Relaxed crystal structures

MnSb2O6 (P42/mnm), relaxed in r2SCAN:
{"group": "P4_2/mnm", "cell": {"a": 4.72, "c": 9.443}, "sites": [["Mn", "2a", 0, 0, 0], ["Sb", "4e", 0, 0, 0.3324], ["O", "4f", 0.3131, 0.3131, 0], ["O", "8j", 0.2991, 0.2991, 0.3243]]}

NaMn2SbTe (P4mm), relaxed in r2SCAN:
{"group": "P4mm", "cell": {"a": 4.383, "c": 7.625}, "sites": [["Mn", "2c", 0.5, 0, 0], ["Sb", "1a", 0, 0, 0.2173], ["Na", "1b", 0.5, 0.5, 0.3705], ["Te", "1b", 0.5, 0.5, 0.7837]]}

LiMn2SbTe (P4mm), relaxed in r2SCAN:
{"group": "P4mm", "cell": {"a": 4.288, "c": 6.943}, "sites": [["Mn", "2c", 0.5, 0, 0], ["Sb", "1a", 0, 0, 0.2471], ["Li", "1b", 0.5, 0.5, 0.3481], ["Te", "1b", 0.5, 0.5, 0.7579]]}

NaMn2SbTe (I4mm), relaxed in r2SCAN:
{"group": "I4mm", "cell": {"a": 4.341, "c": 15.009}, "sites": [["Mn", "4b", 0, 0.5, 0], ["Sb", "2a", 0, 0, 0.1107], ["Na", "2a", 0, 0, 0.6996], ["Te", "2a", 0, 0, 0.3874]]}

KMn2SbTe (I4mm), relaxed in r2SCAN:
{"group": "I4mm", "cell": {"a": 4.408, "c": 15.156}, "sites": [["Mn", "4b", 0, 0.5, 0], ["Sb", "2a", 0, 0, 0.1053], ["K", "2a", 0, 0, 0.737], ["Te", "2a", 0, 0, 0.388]]}

KMn2SbO (I4mm), relaxed in r2SCAN:
{"group": "I4mm", "cell": {"a": 3.966, "c": 14.091}, "sites": [["Mn", "4b", 0, 0.5, 0], ["Sb", "2a", 0, 0, 0.1292], ["K", "2a", 0, 0, 0.776], ["O", "2a", 0, 0, 0.4481]]}

Mn2TlSbTe (I4mm), relaxed in r2SCAN:
{"group": "I4mm", "cell": {"a": 4.357, "c": 15.277}, "sites": [["Mn", "4b", 0, 0.5, 0], ["Sb", "2a", 0, 0, 0.1087], ["Tl", "2a", 0, 0, 0.7185], ["Te", "2a", 0, 0, 0.3904]]}

Mn2TlSbTe (I4mm), relaxed in HSE06:
{"group": "I4mm", "cell": {"a": 4.443, "c": 15.437}, "sites": [["Mn", "4b", 0, 0.5, 0], ["Sb", "2a", 0, 0, 0.109], ["Tl", "2a", 0, 0, 0.7129], ["Te", "2a", 0, 0, 0.3908]]}

Mn2TlSbTe (P4mm), relaxed in r2SCAN:
{"group": "P4mm", "cell": {"a": 4.387, "c": 8.521}, "sites": [["Mn", "2c", 0.5, 0, 0], ["Sb", "1a", 0, 0, 0.195], ["Tl", "1b", 0.5, 0.5, 0.3747], ["Te", "1b", 0.5, 0.5, 0.8074]]}

Mn2TlSbTe (Cmcm), relaxed in r2SCAN:
{"group": "Cmcm", "cell": {"a": 6.194, "b": 14.943, "c": 6.153}, "sites": [["Mn", "8e", 0.2357, 0, 0], ["Sb", "4c", 0, 0.1165, 0.25], ["Te", "4c", 0, 0.3941, 0.25], ["Tl", "4c", 0, 0.7477, 0.25]]}

Mn2TlSbTe (P3m1), relaxed in r2SCAN:
{"group": "P3m1", "cell": {"a": 4.516, "c": 8.471}, "sites": [["Tl", "1a", 0, 0, 0], ["Sb", "1b", "1/3", "2/3", 0.2417], ["Mn", "1b", "1/3", "2/3", 0.5591], ["Mn", "1c", "2/3", "1/3", 0.352], ["Te", "1c", "2/3", "1/3", 0.6754]]}
